Relaxed structures from a DFT study of interstitial H in amorphous In-Zn oxide (In:Zn = 1:5)

They can include metastable forms and reference structures, such as a clean host or a free molecule. Learned potentials proposed many of the starting structures, and made any amorphous part.

A periodic cell (In12O78Zn60), relaxed in r2SCAN:
150
Lattice="12.3083 0 0 0 12.3083 0 0 0 12.3083" pbc="T T T"
Zn 9.738 8.452 0.022
O 1.612 9.729 0.005
O 0.436 0.239 0.12
O 2.88 4.943 0.089
Zn 7.52 6.144 0.147
Zn 8.348 11.188 0.241
O 9.539 5.521 0.38
Zn 9.363 1.945 0.794
Zn 6.148 2.35 0.887
O 0.366 6.9 0.9
Zn 11.18 11.691 0.952
O 3.004 1.461 1.104
O 3.242 8.047 1.052
Zn 3.191 10.024 1.228
O 4.965 3.827 1.346
O 4.836 10.976 1.331
Zn 3.065 3.387 1.458
In 2.304 6.195 1.65
In 0.528 8.854 1.567
Zn 5.075 7.588 1.715
Zn 1.364 0.543 1.781
O 7.877 2.746 1.754
Zn 8.578 4.475 1.907
In 11.053 5.977 1.856
O 9.871 7.886 1.905
O 10.36 0.811 2.063
O 8.294 10.778 2.151
O 7.308 5.885 2.329
O 11.714 10.353 2.335
O 5.974 0.974 2.37
O 1.783 4.352 2.492
Zn 6.406 10.644 2.47
O 2.446 11.287 2.59
In 4.127 0.288 2.66
O 10.326 4.135 2.731
Zn 5.563 4.918 2.837
O 6.262 8.637 2.827
Zn 7.984 7.62 2.873
Zn 9.841 9.61 2.912
O 4.145 6.296 2.956
Zn 11.216 2.293 3.062
Zn 9.056 12.248 3.193
O 1.526 8.323 3.348
O 0.449 1.017 3.438
Zn 6.971 2.224 3.457
O 12.015 5.911 3.789
Zn 11.991 11.494 3.958
Zn 2.213 10.063 4.115
O 5.807 3.558 4.258
Zn 1.346 4.637 4.288
Zn 3.193 7.255 4.313
O 10.164 11.044 4.34
O 8.18 1.081 4.435
O 5.792 11.1 4.44
O 8.774 8.508 4.473
Zn 10.636 4.737 4.584
Zn 5.673 9.104 4.606
Zn 0.423 7.417 4.717
O 3.627 0.89 4.772
O 3.668 9.044 4.89
O 10.949 2.797 4.979
In 1.581 1.069 5.255
O 1.166 11.24 5.278
O 2.006 6.171 5.396
Zn 4.655 2.44 5.52
O 1.557 3.183 5.523
Zn 7.171 12.131 5.471
Zn 9.302 2.095 5.619
Zn 8.412 7.207 5.781
O 11.838 8.687 5.827
Zn 4.59 11.808 5.845
Zn 6.355 4.397 5.918
O 9.99 5.901 5.952
In 9.867 9.774 5.962
O 7.993 3.384 6.367
O 5.847 1.086 6.492
Zn 12.204 2.928 6.478
O 5.8 8.588 6.466
O 7.21 5.978 6.596
O 8.094 10.896 6.643
O 4.505 4.008 6.722
Zn 3.809 8.862 6.826
Zn 0.585 10.086 6.843
Zn 2.89 5.17 6.853
Zn 11.064 7.262 6.947
O 11.175 11.007 7.235
O 0.847 1.269 7.33
O 9.26 1.303 7.396
O 9.351 8.164 7.385
In 8.994 4.812 7.452
Zn 5.865 6.988 7.522
Zn 6.602 9.992 7.515
Zn 7.353 1.938 7.698
O 10.975 3.844 7.682
O 3.679 6.935 7.676
O 4.691 10.98 7.655
O 2.214 9.466 7.818
Zn 9.435 11.781 7.826
O 0.064 6.885 8.234
Zn 5.1 0.516 8.379
O 1.806 4.315 8.353
Zn 1.839 7.626 8.368
Zn 1.936 2.342 8.547
Zn 12.276 4.977 8.477
Zn 12.227 12.231 8.467
Zn 10.325 2.317 8.646
Zn 4.69 3.588 8.662
O 6.583 3.316 8.927
O 3.789 1.808 8.975
O 6.857 0.506 9.17
O 7.265 9.318 9.19
Zn 3.442 10.358 9.208
O 9.022 5.632 9.37
O 6.263 6.755 9.389
In 8.82 7.804 9.41
Zn 4.232 6.73 9.594
O 0.384 10.821 9.699
O 9.47 11.346 9.684
O 11.461 1.215 9.756
Zn 7.054 4.998 9.817
Zn 7.541 11.161 9.882
O 9.054 2.767 10.077
O 4.11 4.845 10.056
O 4.153 8.731 10.199
O 1.84 6.996 10.3
Zn 12.13 7.056 10.348
Zn 10.973 10.246 10.337
Zn 7.136 2.065 10.501
O 12.04 5.063 10.472
O 10.676 8.261 10.496
Zn 9.748 0.783 10.6
In 1.976 4.764 10.551
O 1.714 2.569 10.655
O 3.39 11.662 10.764
In 6.182 8.512 10.918
In 3.428 1.479 11.141
In 10.087 4.338 11.055
Zn 1.401 11.314 11.215
Zn 0.014 1.923 11.424
O 8.129 7.793 11.46
Zn 2.709 8.267 11.478
O 5.471 1.41 11.602
O 6.898 4.438 11.641
O 6.722 10.523 11.579
O 8.362 0.731 11.907
Zn 5.301 11.762 11.911
Zn 4.955 4.968 11.964
O 10.165 10.412 12.209
O 10.9 2.836 12.303
O 5.621 6.937 12.291

A periodic cell (HIn12O78Zn60, charge -1), relaxed in r2SCAN:
151
Lattice="12.3083 0 0 0 12.3083 0 0 0 12.3083" pbc="T T T"
O 10.87 2.809 0.02
O 5.636 7.011 0.023
O 1.566 9.726 0.027
O 2.905 4.879 0.056
Zn 9.731 8.342 0.116
O 0.444 0.277 0.166
Zn 7.514 6.188 0.189
Zn 8.563 10.847 0.249
Zn 6.089 0.009 0.318
O 9.585 5.56 0.409
Zn 6.248 2.83 0.683
O 0.609 6.694 0.766
Zn 9.361 1.88 0.856
O 3.061 1.456 1.017
O 3.248 8.075 1.042
Zn 11.262 11.689 1.034
Zn 3.217 10.101 1.138
O 4.968 4.056 1.387
O 4.965 10.921 1.376
Zn 3.147 3.319 1.454
In 0.424 8.707 1.5
O 7.92 2.863 1.713
In 2.43 6.135 1.653
Zn 5.013 7.625 1.746
O 8.43 9.298 1.656
Zn 1.511 0.537 1.781
In 11.32 5.803 1.774
O 10.732 7.876 1.777
Zn 8.683 4.566 1.972
O 5.853 1.163 2.063
Zn 6.666 10.214 2.059
O 10.307 0.741 2.162
H 7.62 11.607 2.336
O 7.367 5.951 2.356
O 11.868 10.386 2.389
O 1.894 4.304 2.528
O 2.555 11.308 2.604
O 10.421 4.082 2.717
In 4.374 0.048 2.899
Zn 5.595 5.005 2.93
Zn 7.855 7.749 2.872
Zn 10.052 9.421 2.875
O 4.147 6.342 3.032
O 6.075 8.619 3.002
Zn 11.229 2.245 3.085
Zn 8.916 12.155 3.176
Zn 6.928 2.206 3.302
O 1.467 8.279 3.321
O 0.47 1.026 3.404
O 12.076 5.825 3.81
Zn 2.04 10.065 4.03
Zn 11.902 11.555 3.951
O 5.816 3.538 4.238
O 10.057 10.972 4.23
Zn 1.391 4.623 4.306
Zn 3.115 7.319 4.322
O 8.084 1.098 4.406
O 8.908 8.397 4.413
O 5.548 11.3 4.504
Zn 10.679 4.701 4.593
Zn 5.453 9.328 4.643
Zn 0.365 7.402 4.703
O 3.578 0.951 4.836
O 3.5 9.119 4.931
O 10.92 2.75 5.01
In 1.526 1.085 5.258
O 1.077 11.268 5.276
O 1.988 6.186 5.423
Zn 4.607 2.495 5.52
Zn 7.053 12.195 5.485
Zn 9.248 2.066 5.592
O 1.49 3.182 5.567
Zn 8.444 7.145 5.727
O 11.782 8.686 5.819
Zn 6.346 4.402 5.899
In 9.786 9.779 5.93
O 10.01 5.856 5.972
Zn 4.441 11.908 6.018
O 7.992 3.407 6.327
O 5.794 1.153 6.542
Zn 12.147 2.893 6.537
O 5.705 8.684 6.474
O 7.182 6.001 6.56
O 7.999 10.909 6.604
O 4.486 4.066 6.7
Zn 3.713 8.868 6.841
Zn 0.505 10.108 6.84
Zn 2.855 5.201 6.878
Zn 11.019 7.285 6.972
O 11.065 11.034 7.182
O 0.814 1.259 7.379
O 9.197 1.294 7.394
O 9.277 8.158 7.376
In 8.97 4.798 7.465
Zn 5.844 7.041 7.465
Zn 7.305 1.971 7.639
Zn 6.524 10.037 7.573
O 3.66 6.967 7.672
O 4.628 11.041 7.746
O 10.911 3.781 7.759
O 2.128 9.464 7.825
Zn 9.325 11.762 7.857
O 0.022 6.836 8.225
O 1.79 4.306 8.366
Zn 1.777 7.622 8.373
Zn 5.066 0.55 8.469
Zn 12.243 4.932 8.491
Zn 12.146 12.231 8.484
Zn 1.919 2.308 8.617
Zn 4.661 3.656 8.647
Zn 10.221 2.257 8.714
O 6.592 3.442 8.831
O 3.815 1.888 9.023
O 6.856 0.565 9.166
Zn 3.316 10.386 9.227
O 6.303 6.852 9.342
O 7.207 9.418 9.253
O 8.989 5.592 9.392
In 8.726 7.799 9.407
Zn 4.242 6.838 9.575
O 0.282 10.762 9.634
O 9.401 11.334 9.72
O 11.377 1.18 9.82
Zn 6.999 5.09 9.816
O 4.127 4.958 10.016
Zn 7.459 11.249 9.997
O 8.976 2.673 10.209
O 4.124 8.758 10.227
O 1.797 6.996 10.284
Zn 10.911 10.168 10.304
Zn 7.045 2.202 10.368
Zn 12.084 7.018 10.353
In 1.971 4.758 10.544
O 11.998 5.023 10.48
O 10.61 8.2 10.46
O 3.066 11.721 10.596
Zn 9.675 0.721 10.724
O 1.719 2.558 10.657
In 6.153 8.63 10.991
In 10.048 4.316 11.086
In 3.46 1.374 11.19
Zn 1.233 11.296 11.199
Zn 0.024 1.928 11.438
O 8.106 7.788 11.445
Zn 2.64 8.265 11.488
O 5.568 1.61 11.565
O 6.853 4.495 11.648
O 6.767 10.603 11.728
Zn 4.888 5.116 11.942
O 8.391 0.48 12.155
O 10.392 10.355 12.22

A periodic cell (HIn12O78Zn60, charge -1), relaxed in HSE06:
151
Lattice="12.3083 0 0 0 12.3083 0 0 0 12.3083" pbc="T T T"
O 10.862 2.786 0.002
O 2.899 4.891 0.039
O 5.631 7.026 0.016
O 1.561 9.715 0.043
Zn 9.717 8.373 0.118
O 0.448 0.271 0.165
Zn 7.506 6.189 0.187
Zn 6.024 0 0.322
Zn 8.558 10.903 0.279
O 9.6 5.545 0.402
Zn 6.229 2.821 0.689
O 0.611 6.691 0.802
Zn 9.351 1.878 0.861
O 3.034 1.481 0.962
Zn 11.276 11.684 1.037
O 3.24 8.07 1.055
Zn 3.204 10.095 1.155
Zn 3.141 3.325 1.435
O 4.96 4.06 1.378
O 4.958 10.908 1.392
In 0.427 8.698 1.514
In 2.436 6.122 1.639
O 7.903 2.857 1.716
Zn 5.008 7.614 1.748
O 8.434 9.282 1.657
Zn 1.53 0.547 1.774
In 11.314 5.813 1.781
O 10.74 7.875 1.766
Zn 8.683 4.557 1.95
Zn 6.666 10.176 2.017
O 5.815 1.151 2.087
O 10.308 0.743 2.159
O 7.37 5.949 2.345
H 7.65 11.609 2.256
O 11.87 10.375 2.387
O 1.904 4.311 2.521
O 2.574 11.321 2.618
O 10.423 4.096 2.706
Zn 5.593 4.995 2.924
Zn 7.852 7.747 2.88
Zn 10.053 9.41 2.877
In 4.402 12.306 2.949
O 4.14 6.334 3.022
O 6.072 8.613 3.007
Zn 11.231 2.246 3.082
Zn 8.922 12.159 3.179
Zn 6.914 2.198 3.302
O 1.463 8.296 3.33
O 0.474 1.022 3.401
O 12.072 5.824 3.808
Zn 11.901 11.553 3.941
Zn 2.046 10.07 4.04
O 5.82 3.541 4.248
O 10.055 10.964 4.229
Zn 1.398 4.623 4.297
Zn 3.108 7.321 4.302
O 8.076 1.091 4.405
O 8.91 8.396 4.42
O 5.556 11.291 4.531
Zn 10.678 4.704 4.587
Zn 0.372 7.395 4.701
Zn 5.46 9.32 4.653
O 3.578 0.938 4.856
O 3.508 9.112 4.931
O 10.898 2.752 4.998
In 1.532 1.079 5.244
O 1.074 11.273 5.27
O 1.998 6.182 5.414
Zn 4.613 2.492 5.523
O 1.476 3.162 5.539
Zn 7.063 12.196 5.506
Zn 9.231 2.069 5.596
Zn 8.46 7.152 5.747
O 11.776 8.678 5.816
Zn 6.348 4.395 5.916
In 9.79 9.78 5.926
O 10.015 5.862 5.975
Zn 4.453 11.915 6.044
O 7.998 3.416 6.353
Zn 12.14 2.873 6.515
O 5.705 8.688 6.489
O 5.802 1.152 6.554
O 7.183 6.004 6.55
O 8.007 10.898 6.607
O 4.487 4.061 6.707
Zn 3.708 8.851 6.838
Zn 0.503 10.102 6.825
Zn 2.864 5.21 6.878
Zn 11.015 7.3 6.985
O 11.062 11.026 7.176
O 0.82 1.255 7.359
O 9.195 1.292 7.393
O 9.277 8.171 7.386
In 8.986 4.811 7.457
Zn 5.858 7.043 7.466
Zn 6.533 10.032 7.588
Zn 7.311 1.977 7.663
O 10.921 3.792 7.737
O 3.654 6.969 7.678
O 2.13 9.466 7.824
O 4.64 11.047 7.767
Zn 9.327 11.76 7.854
O 0.021 6.839 8.227
O 1.79 4.311 8.361
Zn 1.775 7.632 8.39
Zn 5.081 0.552 8.489
Zn 12.246 4.933 8.492
Zn 12.141 12.233 8.482
Zn 1.915 2.313 8.605
Zn 10.223 2.277 8.697
Zn 4.657 3.649 8.656
O 6.581 3.431 8.849
O 3.809 1.88 9.023
O 6.866 0.559 9.183
Zn 3.33 10.386 9.232
O 6.296 6.849 9.343
O 7.217 9.417 9.271
O 8.986 5.608 9.365
In 8.733 7.801 9.414
Zn 4.251 6.839 9.573
O 0.275 10.773 9.642
O 9.404 11.35 9.717
O 11.381 1.198 9.796
Zn 7.015 5.084 9.812
O 4.117 4.96 10.013
Zn 7.475 11.249 10.033
O 8.986 2.71 10.186
O 4.13 8.757 10.242
O 1.79 6.995 10.292
Zn 12.071 7.015 10.336
Zn 10.902 10.178 10.309
Zn 7.053 2.193 10.383
In 1.975 4.761 10.533
O 11.993 5.022 10.477
O 10.602 8.209 10.454
O 1.717 2.572 10.642
O 3.068 11.726 10.598
Zn 9.685 0.746 10.701
In 6.162 8.626 10.987
In 10.065 4.307 11.095
In 3.442 1.379 11.172
Zn 1.241 11.284 11.204
Zn 0.031 1.917 11.429
O 8.104 7.78 11.438
Zn 2.642 8.258 11.498
O 5.55 1.604 11.569
O 6.85 4.499 11.647
O 6.762 10.595 11.754
Zn 4.89 5.119 11.935
O 8.389 0.515 12.116
O 10.368 10.373 12.225

A periodic cell (HIn12O78Zn60, charge +1), relaxed in r2SCAN:
151
Lattice="12.3083 0 0 0 12.3083 0 0 0 12.3083" pbc="T T T"
Zn 9.773 8.379 -0.001
O 1.584 9.697 0.035
O 2.924 4.893 0.089
Zn 7.527 6.098 0.097
O 0.449 0.238 0.15
Zn 8.394 10.99 0.234
O 9.486 5.472 0.365
Zn 6.787 1.307 0.724
Zn 9.519 2.014 0.88
O 0.359 6.843 0.875
O 3.269 8.003 1.011
Zn 11.188 11.674 0.977
O 3.064 1.446 1.14
H 5.773 3.351 1.186
Zn 3.148 9.952 1.301
O 4.807 10.918 1.319
Zn 3.073 3.354 1.436
O 5.024 3.932 1.376
In 0.434 8.803 1.548
In 2.312 6.189 1.635
O 7.832 2.701 1.689
Zn 5.096 7.586 1.689
Zn 1.388 0.526 1.802
In 11.041 5.913 1.832
Zn 8.539 4.436 1.913
O 9.918 7.849 1.887
O 10.408 0.797 2.118
O 8.316 10.716 2.17
O 7.319 5.87 2.343
O 6.096 0.748 2.434
O 11.709 10.338 2.366
O 1.861 4.348 2.505
Zn 6.413 10.646 2.474
O 2.443 11.272 2.608
In 4.153 0.232 2.664
O 10.291 4.08 2.723
O 6.273 8.626 2.814
Zn 7.998 7.618 2.86
Zn 9.859 9.576 2.942
Zn 5.595 5.008 2.962
O 4.159 6.313 2.957
Zn 11.26 2.26 3.136
Zn 9.061 12.211 3.191
O 1.506 8.291 3.302
Zn 6.965 2.213 3.422
O 0.49 1.01 3.463
O 12.009 5.863 3.759
Zn 11.992 11.497 3.976
Zn 2.16 10.034 4.114
O 5.809 3.528 4.232
Zn 1.33 4.605 4.281
Zn 3.163 7.237 4.307
O 8.183 1.077 4.412
O 10.17 11.053 4.368
O 8.799 8.498 4.457
O 5.776 11.078 4.458
Zn 10.62 4.716 4.574
Zn 5.643 9.087 4.581
O 3.644 0.878 4.747
Zn 0.392 7.395 4.68
O 3.638 9.029 4.861
O 10.962 2.795 5.011
In 1.603 1.057 5.281
O 1.162 11.234 5.3
O 1.969 6.159 5.378
Zn 4.644 2.427 5.51
O 1.555 3.172 5.541
Zn 7.174 12.124 5.451
Zn 9.313 2.057 5.612
Zn 8.409 7.196 5.756
O 11.836 8.683 5.803
Zn 6.356 4.356 5.927
O 9.989 5.894 5.935
Zn 4.596 11.802 5.861
In 9.859 9.781 5.974
O 8.016 3.376 6.32
O 5.85 1.089 6.488
Zn 12.207 2.912 6.517
O 5.766 8.601 6.45
O 7.193 5.972 6.564
O 4.478 4.012 6.67
O 8.086 10.907 6.655
Zn 2.844 5.144 6.822
Zn 3.778 8.857 6.792
Zn 11.064 7.256 6.917
Zn 0.562 10.084 6.852
O 11.152 10.976 7.297
O 0.853 1.259 7.359
O 9.259 1.292 7.401
In 8.986 4.807 7.426
O 9.343 8.156 7.36
Zn 5.817 6.969 7.454
Zn 6.596 9.976 7.501
O 3.655 6.927 7.628
Zn 7.36 1.945 7.672
O 10.95 3.824 7.713
O 4.691 11.011 7.682
O 2.203 9.459 7.807
Zn 9.415 11.772 7.871
O 0.051 6.872 8.217
O 1.792 4.294 8.35
Zn 1.818 7.611 8.325
Zn 5.124 0.54 8.386
Zn 12.266 4.966 8.467
Zn 12.203 12.242 8.5
Zn 1.951 2.324 8.571
Zn 4.656 3.634 8.611
Zn 10.284 2.305 8.675
O 6.58 3.45 8.778
O 3.822 1.84 9.005
O 6.871 0.63 9.214
O 7.284 9.367 9.186
Zn 3.421 10.354 9.174
O 9.015 5.636 9.348
O 6.217 6.826 9.338
In 8.842 7.837 9.381
Zn 4.18 6.779 9.552
Zn 7.034 5.115 9.732
O 0.387 10.829 9.717
O 11.396 1.202 9.795
O 9.423 11.382 9.752
Zn 7.474 11.228 9.874
O 4.081 4.886 10.006
O 8.99 2.728 10.148
O 4.147 8.76 10.204
O 1.854 6.987 10.278
Zn 12.141 7.06 10.321
Zn 10.965 10.268 10.338
Zn 6.972 2.386 10.451
In 1.968 4.756 10.549
O 12.041 5.068 10.465
O 10.688 8.264 10.468
Zn 9.607 0.825 10.639
O 1.732 2.552 10.675
O 3.371 11.66 10.756
In 6.195 8.5 10.88
In 10.089 4.34 11.02
In 3.463 1.487 11.164
Zn 1.383 11.288 11.253
Zn 0.019 1.889 11.411
O 8.144 7.772 11.423
O 6.83 4.392 11.506
Zn 2.687 8.283 11.461
O 5.502 1.327 11.59
O 6.714 10.511 11.576
Zn 5.123 11.56 11.804
Zn 4.937 5.026 11.869
O 8.433 0.622 12.169
O 10.23 10.347 12.229
O 10.955 2.886 12.288
O 5.666 6.912 12.273

A periodic cell (HIn12O78Zn60, charge +1), relaxed in HSE06:
151
Lattice="12.3083 0 0 0 12.3083 0 0 0 12.3083" pbc="T T T"
O 1.597 9.701 0.041
O 2.912 4.891 0.076
Zn 7.519 6.107 0.098
O 0.444 0.232 0.154
Zn 8.383 11.004 0.241
O 9.505 5.475 0.358
Zn 6.776 1.32 0.738
Zn 9.509 1.998 0.888
O 0.359 6.856 0.917
O 3.246 8.001 1.028
Zn 11.189 11.66 0.979
O 3.061 1.447 1.139
H 5.764 3.363 1.174
Zn 3.164 9.963 1.293
O 4.814 10.934 1.323
Zn 3.07 3.355 1.426
O 5.017 3.937 1.369
In 2.313 6.173 1.616
In 0.484 8.81 1.564
O 7.832 2.709 1.694
Zn 5.086 7.581 1.689
Zn 1.391 0.524 1.8
In 11.032 5.934 1.845
Zn 8.546 4.444 1.899
O 9.891 7.841 1.882
O 10.408 0.791 2.121
O 8.309 10.72 2.173
O 7.314 5.874 2.322
O 6.072 0.771 2.442
O 11.716 10.316 2.356
O 1.865 4.354 2.496
Zn 6.407 10.639 2.491
O 2.458 11.276 2.609
In 4.145 0.246 2.65
O 10.293 4.103 2.714
O 6.258 8.624 2.822
O 4.149 6.305 2.945
Zn 7.985 7.625 2.856
Zn 9.859 9.567 2.938
Zn 5.595 5.004 2.954
Zn 11.257 2.257 3.138
Zn 9.073 12.202 3.202
O 1.51 8.313 3.325
Zn 6.97 2.213 3.425
O 0.489 1.001 3.463
O 12.005 5.867 3.758
Zn 11.997 11.486 3.967
Zn 2.181 10.046 4.123
O 5.821 3.538 4.241
Zn 1.345 4.609 4.275
Zn 3.156 7.243 4.285
O 8.188 1.073 4.414
O 10.179 11.031 4.365
O 8.801 8.49 4.459
O 5.787 11.077 4.469
Zn 10.624 4.721 4.571
Zn 5.639 9.095 4.594
O 3.637 0.88 4.74
Zn 0.399 7.391 4.68
O 3.643 9.023 4.871
O 10.947 2.799 5.002
In 1.604 1.053 5.27
O 1.167 11.24 5.296
O 1.98 6.155 5.371
Zn 4.647 2.43 5.5
O 1.542 3.154 5.517
Zn 7.181 12.125 5.459
Zn 9.304 2.06 5.623
Zn 8.431 7.196 5.773
O 11.832 8.674 5.807
Zn 6.361 4.352 5.944
O 10 5.895 5.944
Zn 4.602 11.813 5.856
In 9.862 9.776 5.971
O 8.024 3.384 6.345
O 5.85 1.091 6.486
Zn 12.201 2.894 6.502
O 5.767 8.597 6.46
O 7.201 5.971 6.562
O 4.479 4.008 6.674
O 8.096 10.898 6.651
Zn 2.854 5.153 6.826
Zn 3.774 8.833 6.795
Zn 0.561 10.08 6.838
Zn 11.063 7.268 6.936
O 0.859 1.254 7.346
O 11.15 10.974 7.286
O 9.258 1.292 7.407
In 9.001 4.815 7.42
O 9.347 8.165 7.371
Zn 5.836 6.97 7.46
Zn 6.603 9.97 7.5
O 3.65 6.925 7.638
Zn 7.362 1.947 7.686
O 10.957 3.826 7.702
O 4.693 11.016 7.681
O 2.201 9.455 7.808
Zn 9.417 11.77 7.863
O 0.054 6.862 8.224
Zn 1.817 7.616 8.347
Zn 5.129 0.539 8.381
O 1.794 4.289 8.353
Zn 12.269 4.957 8.477
Zn 12.192 12.244 8.499
Zn 1.953 2.32 8.565
Zn 4.65 3.627 8.616
Zn 10.283 2.317 8.67
O 6.569 3.443 8.79
O 3.818 1.831 9.006
O 6.869 0.623 9.22
O 7.292 9.357 9.186
Zn 3.433 10.351 9.168
O 9.015 5.642 9.329
O 6.212 6.821 9.342
In 8.841 7.83 9.383
Zn 4.188 6.775 9.55
Zn 7.048 5.108 9.731
O 0.374 10.836 9.723
O 9.423 11.396 9.748
O 11.392 1.212 9.786
Zn 7.484 11.22 9.882
O 4.075 4.884 10.009
O 8.995 2.751 10.141
O 4.151 8.759 10.21
O 1.849 6.981 10.29
Zn 12.131 7.048 10.309
Zn 10.952 10.266 10.337
Zn 6.969 2.379 10.446
In 1.972 4.751 10.54
O 12.038 5.056 10.47
O 10.678 8.258 10.46
Zn 9.598 0.84 10.629
O 1.745 2.55 10.682
O 3.37 11.665 10.757
In 6.198 8.498 10.868
In 10.097 4.33 11.036
In 3.462 1.477 11.151
Zn 1.377 11.284 11.252
Zn 0.021 1.88 11.405
O 8.136 7.767 11.412
O 6.83 4.41 11.513
Zn 2.693 8.278 11.466
O 5.488 1.333 11.599
O 6.707 10.502 11.569
Zn 5.127 11.566 11.805
Zn 4.938 5.038 11.864
O 8.416 0.633 12.16
O 10.211 10.347 12.227
O 10.939 2.862 12.276
O 5.65 6.935 12.262
Zn 9.763 8.38 12.3

A periodic cell (HIn12O78Zn60, charge +1), relaxed in r2SCAN:
151
Lattice="12.3083 0 0 0 12.3083 0 0 0 12.3083" pbc="T T T"
O 5.622 6.944 0.002
Zn 9.735 8.481 0.033
O 1.579 9.705 0.029
O 0.419 0.253 0.117
O 2.893 4.944 0.1
Zn 7.528 6.192 0.199
Zn 8.291 11.213 0.216
O 9.55 5.563 0.417
Zn 9.329 1.979 0.745
Zn 6.099 2.318 0.95
O 0.358 6.894 0.903
Zn 11.155 11.706 0.951
O 2.957 1.465 1.124
O 3.245 8.039 1.059
Zn 3.139 9.989 1.299
O 4.951 3.813 1.385
O 4.793 10.943 1.368
Zn 3.048 3.392 1.476
In 0.469 8.844 1.585
In 2.3 6.203 1.656
Zn 5.073 7.601 1.73
Zn 1.319 0.544 1.801
O 7.854 2.721 1.756
Zn 8.564 4.456 1.896
In 11.055 5.988 1.891
O 9.889 7.923 1.913
O 10.327 0.851 2.017
O 8.277 10.837 2.128
O 11.69 10.379 2.328
O 5.96 0.948 2.426
O 7.319 5.879 2.356
O 1.759 4.363 2.488
Zn 6.394 10.666 2.48
O 2.405 11.298 2.609
In 4.092 0.288 2.653
O 10.314 4.13 2.732
O 6.283 8.644 2.814
Zn 5.566 4.926 2.859
Zn 7.993 7.617 2.889
Zn 9.805 9.649 2.901
O 4.147 6.297 2.967
Zn 11.185 2.295 3.076
Zn 9.052 12.293 3.186
O 1.516 8.32 3.345
O 0.41 1.021 3.457
Zn 6.965 2.221 3.482
O 12.018 5.899 3.811
Zn 11.975 11.489 3.972
Zn 2.197 10.054 4.125
O 5.813 3.563 4.287
Zn 1.368 4.637 4.292
Zn 3.202 7.251 4.33
O 10.138 11.064 4.335
O 5.807 11.073 4.449
O 8.183 1.097 4.466
O 8.768 8.511 4.483
Zn 10.623 4.737 4.585
Zn 5.68 9.078 4.59
Zn 0.438 7.405 4.724
O 3.624 0.886 4.777
O 3.668 9.048 4.884
O 10.927 2.801 5
In 1.578 1.057 5.257
O 1.156 11.239 5.283
O 2.029 6.153 5.415
Zn 4.664 2.428 5.538
O 1.599 3.173 5.519
Zn 7.176 12.105 5.454
Zn 9.291 2.101 5.669
Zn 8.394 7.223 5.801
O 11.839 8.683 5.813
Zn 4.577 11.776 5.81
Zn 6.385 4.396 5.931
O 9.988 5.912 5.948
In 9.874 9.765 5.944
Zn 12.238 2.967 6.443
O 5.812 8.547 6.441
O 5.837 1.059 6.503
O 7.979 3.365 6.481
O 7.227 5.969 6.63
O 8.096 10.88 6.637
O 4.57 3.972 6.802
Zn 3.827 8.878 6.821
Zn 0.587 10.065 6.833
Zn 2.947 5.151 6.865
Zn 11.073 7.265 6.943
O 11.188 11.004 7.22
O 0.848 1.281 7.345
O 9.257 1.286 7.446
O 9.366 8.165 7.396
In 9.028 4.841 7.464
Zn 5.849 6.969 7.53
Zn 6.608 9.956 7.478
O 4.659 10.921 7.615
Zn 7.321 1.85 7.697
O 11.016 3.865 7.673
O 3.698 6.925 7.677
O 2.206 9.447 7.804
Zn 9.449 11.75 7.802
O 0.07 6.9 8.24
Zn 5.021 0.442 8.342
Zn 1.858 7.602 8.335
O 1.844 4.317 8.359
Zn 1.974 2.349 8.533
Zn 0.016 4.994 8.469
Zn 12.268 12.197 8.451
Zn 10.485 2.264 8.561
Zn 4.782 3.534 8.726
O 3.812 1.788 9.017
O 6.79 0.385 9.131
O 6.705 3.175 9.145
O 7.235 9.251 9.161
Zn 3.398 10.32 9.204
O 9.007 5.637 9.4
O 6.22 6.731 9.401
In 8.844 7.812 9.419
H 8.319 3.139 9.591
Zn 4.196 6.71 9.611
O 9.445 11.26 9.648
O 0.392 10.797 9.698
O 11.439 1.148 9.772
Zn 7.524 11.064 9.846
Zn 6.984 5.033 9.908
O 9.2 2.896 9.959
O 4.162 4.803 10.082
O 4.146 8.736 10.209
O 1.898 6.982 10.284
Zn 10.982 10.218 10.326
Zn 12.19 7.088 10.352
O 12.091 5.091 10.467
O 10.699 8.248 10.527
Zn 9.769 0.658 10.57
Zn 6.905 1.72 10.594
O 1.687 2.562 10.644
In 2.013 4.749 10.557
O 3.354 11.629 10.764
In 6.169 8.483 10.915
In 10.15 4.477 11.068
In 3.355 1.442 11.177
Zn 1.362 11.283 11.247
Zn 12.301 1.929 11.423
O 8.134 7.814 11.461
Zn 2.71 8.274 11.493
O 6.689 10.516 11.561
O 5.363 1.301 11.721
O 6.931 4.484 11.719
O 8.323 0.785 11.787
Zn 5.15 11.608 11.886
Zn 4.97 4.971 12.017
O 10.836 2.853 12.207
O 10.122 10.464 12.182
